Relaxed crystal structures

LaSi2 (I41/amd), no spin, relaxed in r2SCAN:
{"group": "I4_1/amd", "origin": 1, "cell": {"a": 4.381, "c": 13.667}, "sites": [["La", "4a", 0, 0, 0], ["Si", "8e", 0, 0, 0.4147]]}
